Relaxed structures from a DFT study of CH2F2 adsorbed on bare Si(100), with buckled dimers (p(2×2))

They can include metastable forms and reference structures, such as a clean host or a free molecule. Learned potentials proposed many of the starting structures, and made any amorphous part.

A slab (CF2H18Si56), relaxed in r2SCAN+rVV10 with the first 32 atoms held:
77
Lattice="10.8715 0 0 0 10.8715 0 0 0 26" pbc="T T F"
H 0.814 0.797 5.007
H 6.227 0.815 5
H 1.92 1.904 5.007
H 7.338 1.927 5
H 3.515 3.532 5.007
H 8.969 3.509 5
H 4.622 4.638 5.007
H 10.08 4.62 5
H 6.25 6.233 5.007
H 0.791 6.251 5
H 7.356 7.339 5.007
H 1.903 7.362 5
H 3.533 8.945 5
H 8.951 8.968 5.007
H 4.644 10.056 5
H 10.057 10.074 5.007
Si 0 0 5.929
Si 5.436 0 5.929
Si 2.718 2.718 5.929
Si 8.154 2.718 5.929
Si 0 5.436 5.929
Si 5.436 5.436 5.929
Si 2.718 8.154 5.929
Si 8.154 8.154 5.929
Si 4.077 1.359 7.287
Si 9.513 1.359 7.287
Si 1.359 4.077 7.287
Si 6.795 4.077 7.287
Si 4.077 6.795 7.287
Si 9.513 6.795 7.287
Si 1.359 9.513 7.287
Si 6.795 9.513 7.287
Si 8.145 0.009 8.645
Si 5.484 2.67 8.64
Si 10.825 2.765 8.644
Si 2.709 5.446 8.644
Si 8.163 5.427 8.644
Si 0.047 8.108 8.642
Si 5.387 8.202 8.643
Si 2.726 10.863 8.645
Si 1.334 1.38 9.903
Si 4.101 4.051 9.898
Si 6.77 6.817 9.899
Si 9.536 9.489 9.902
Si 6.817 1.337 10.1
Si 9.49 4.101 10.1
Si 1.383 6.776 10.099
Si 4.052 9.537 10.102
Si 2.716 2.717 11.223
Si 5.434 5.435 11.224
Si 8.151 8.153 11.224
Si 10.87 10.869 11.234
Si 5.429 0.008 11.508
Si 8.151 2.721 11.507
Si 0.003 5.439 11.504
Si 2.716 8.156 11.512
Si 1.367 3.93 12.747
Si 9.666 1.371 12.763
Si 4.077 1.521 12.766
Si 6.634 4.07 12.761
Si 4.23 6.793 12.75
Si 9.517 6.947 12.756
Si 6.793 9.37 12.753
Si 1.208 9.512 12.772
Si 2.018 0.705 13.493
Si 3.407 4.751 13.523
Si 7.46 6.126 13.476
Si 8.851 10.184 13.485
Si 0.453 2.284 14.213
Si 4.991 3.166 14.243
Si 5.895 7.701 14.197
Si 10.41 8.609 14.214
F 2.633 7.816 15.627
F 2.428 5.627 15.819
H 4.047 6.653 16.426
C 2.961 6.758 16.405
H 2.493 6.872 17.383

A slab (CF2H18Si56), relaxed in r2SCAN+rVV10 with the first 32 atoms held:
77
Lattice="10.8715 0 0 0 10.8715 0 0 0 26" pbc="T T F"
H 0.814 0.797 5.007
H 6.227 0.815 5
H 1.92 1.904 5.007
H 7.338 1.927 5
H 3.515 3.532 5.007
H 8.969 3.509 5
H 4.622 4.638 5.007
H 10.08 4.62 5
H 6.25 6.233 5.007
H 0.791 6.251 5
H 7.356 7.339 5.007
H 1.903 7.362 5
H 3.533 8.945 5
H 8.951 8.968 5.007
H 4.644 10.056 5
H 10.057 10.074 5.007
Si 0 0 5.929
Si 5.436 0 5.929
Si 2.718 2.718 5.929
Si 8.154 2.718 5.929
Si 0 5.436 5.929
Si 5.436 5.436 5.929
Si 2.718 8.154 5.929
Si 8.154 8.154 5.929
Si 4.077 1.359 7.287
Si 9.513 1.359 7.287
Si 1.359 4.077 7.287
Si 6.795 4.077 7.287
Si 4.077 6.795 7.287
Si 9.513 6.795 7.287
Si 1.359 9.513 7.287
Si 6.795 9.513 7.287
Si 8.145 0.009 8.645
Si 5.482 2.671 8.642
Si 10.825 2.764 8.643
Si 2.708 5.445 8.644
Si 8.162 5.426 8.644
Si 0.048 8.106 8.641
Si 5.39 8.202 8.642
Si 2.728 10.864 8.645
Si 1.335 1.382 9.903
Si 4.098 4.052 9.9
Si 6.773 6.82 9.9
Si 9.536 9.486 9.898
Si 6.815 1.336 10.101
Si 9.489 4.098 10.099
Si 1.382 6.773 10.099
Si 4.059 9.539 10.101
Si 2.718 2.718 11.231
Si 5.431 5.439 11.22
Si 8.152 8.155 11.227
Si 0 10.869 11.223
Si 5.44 0.001 11.516
Si 8.153 2.714 11.508
Si 10.867 5.438 11.503
Si 2.717 8.162 11.503
Si 9.663 1.345 12.752
Si 4.075 1.509 12.768
Si 1.345 3.925 12.758
Si 6.644 4.085 12.75
Si 4.23 6.809 12.753
Si 9.523 6.954 12.76
Si 6.808 9.362 12.761
Si 1.204 9.509 12.761
Si 2.013 0.696 13.494
Si 3.396 4.76 13.48
Si 7.462 6.145 13.479
Si 8.853 10.171 13.555
Si 0.436 2.268 14.215
Si 4.967 3.196 14.196
Si 5.89 7.709 14.211
Si 10.449 8.581 14.244
H 7.337 1.708 15.316
F 6.052 0.228 15.725
F 8.239 10.861 15.86
C 7.191 0.887 16.021
H 7.183 1.191 17.067

A slab (CF2H18Si56), relaxed in r2SCAN+rVV10 with the first 32 atoms held:
77
Lattice="10.8715 0 0 0 10.8715 0 0 0 26" pbc="T T F"
H 0.814 0.797 5.007
H 6.227 0.815 5
H 1.92 1.904 5.007
H 7.338 1.927 5
H 3.515 3.532 5.007
H 8.969 3.509 5
H 4.622 4.638 5.007
H 10.08 4.62 5
H 6.25 6.233 5.007
H 0.791 6.251 5
H 7.356 7.339 5.007
H 1.903 7.362 5
H 3.533 8.945 5
H 8.951 8.968 5.007
H 4.644 10.056 5
H 10.057 10.074 5.007
Si 0 0 5.929
Si 5.436 0 5.929
Si 2.718 2.718 5.929
Si 8.154 2.718 5.929
Si 0 5.436 5.929
Si 5.436 5.436 5.929
Si 2.718 8.154 5.929
Si 8.154 8.154 5.929
Si 4.077 1.359 7.287
Si 9.513 1.359 7.287
Si 1.359 4.077 7.287
Si 6.795 4.077 7.287
Si 4.077 6.795 7.287
Si 9.513 6.795 7.287
Si 1.359 9.513 7.287
Si 6.795 9.513 7.287
Si 8.145 0.009 8.645
Si 5.484 2.67 8.64
Si 10.825 2.765 8.644
Si 2.71 5.445 8.644
Si 8.163 5.427 8.644
Si 0.048 8.107 8.642
Si 5.388 8.202 8.643
Si 2.726 10.862 8.645
Si 1.334 1.379 9.903
Si 4.101 4.051 9.898
Si 6.77 6.816 9.899
Si 9.537 9.489 9.902
Si 6.818 1.337 10.1
Si 9.49 4.101 10.1
Si 1.383 6.776 10.099
Si 4.053 9.537 10.102
Si 2.717 2.717 11.223
Si 5.435 5.435 11.224
Si 8.152 8.153 11.224
Si 0 10.869 11.234
Si 5.43 0.007 11.508
Si 8.152 2.72 11.507
Si 0.003 5.439 11.504
Si 2.716 8.156 11.512
Si 1.368 3.93 12.746
Si 9.667 1.371 12.763
Si 4.078 1.521 12.766
Si 6.635 4.069 12.761
Si 4.23 6.793 12.751
Si 9.517 6.947 12.756
Si 6.794 9.37 12.752
Si 1.209 9.512 12.772
Si 2.019 0.705 13.493
Si 3.408 4.75 13.523
Si 7.461 6.125 13.475
Si 8.852 10.183 13.485
Si 0.454 2.284 14.213
Si 4.993 3.164 14.243
Si 5.896 7.701 14.196
Si 10.411 8.608 14.214
F 2.633 7.793 15.648
F 2.437 5.601 15.816
H 4.062 6.625 16.414
C 2.975 6.727 16.409
H 2.52 6.827 17.395

A slab (CF2H18Si56), relaxed in r2SCAN+rVV10 with the first 32 atoms held:
77
Lattice="10.8715 0 0 0 10.8715 0 0 0 26" pbc="T T F"
H 0.814 0.797 5.007
H 6.227 0.815 5
H 1.92 1.904 5.007
H 7.338 1.927 5
H 3.515 3.532 5.007
H 8.969 3.509 5
H 4.622 4.638 5.007
H 10.08 4.62 5
H 6.25 6.233 5.007
H 0.791 6.251 5
H 7.356 7.339 5.007
H 1.903 7.362 5
H 3.533 8.945 5
H 8.951 8.968 5.007
H 4.644 10.056 5
H 10.057 10.074 5.007
Si 0 0 5.929
Si 5.436 0 5.929
Si 2.718 2.718 5.929
Si 8.154 2.718 5.929
Si 0 5.436 5.929
Si 5.436 5.436 5.929
Si 2.718 8.154 5.929
Si 8.154 8.154 5.929
Si 4.077 1.359 7.287
Si 9.513 1.359 7.287
Si 1.359 4.077 7.287
Si 6.795 4.077 7.287
Si 4.077 6.795 7.287
Si 9.513 6.795 7.287
Si 1.359 9.513 7.287
Si 6.795 9.513 7.287
Si 8.145 0.008 8.646
Si 5.483 2.67 8.643
Si 10.824 2.766 8.643
Si 2.707 5.445 8.643
Si 8.162 5.428 8.645
Si 0.047 8.105 8.642
Si 5.389 8.203 8.642
Si 2.729 10.863 8.643
Si 1.339 1.384 9.898
Si 4.097 4.052 9.898
Si 6.77 6.821 9.901
Si 9.537 9.487 9.901
Si 6.819 1.337 10.101
Si 9.488 4.099 10.101
Si 1.38 6.771 10.101
Si 4.056 9.537 10.1
Si 0.004 0.003 11.219
Si 2.718 2.719 11.23
Si 5.432 5.434 11.219
Si 8.153 8.154 11.233
Si 5.439 0.001 11.51
Si 8.153 2.718 11.511
Si 10.867 5.436 11.509
Si 2.718 8.155 11.504
Si 9.665 1.352 12.751
Si 4.085 1.512 12.764
Si 1.347 3.923 12.764
Si 6.642 4.084 12.751
Si 4.227 6.797 12.753
Si 9.516 6.947 12.768
Si 6.791 9.361 12.768
Si 1.208 9.512 12.754
Si 2.026 0.696 13.483
Si 3.405 4.743 13.481
Si 7.455 6.138 13.495
Si 8.853 10.169 13.493
Si 0.447 2.256 14.213
Si 4.983 3.183 14.209
Si 5.876 7.705 14.222
Si 10.432 8.602 14.222
F 7.86 1.656 15.55
F 8.402 3.794 15.625
C 8.069 2.713 16.388
H 7.135 2.93 16.908
H 8.911 2.477 17.04
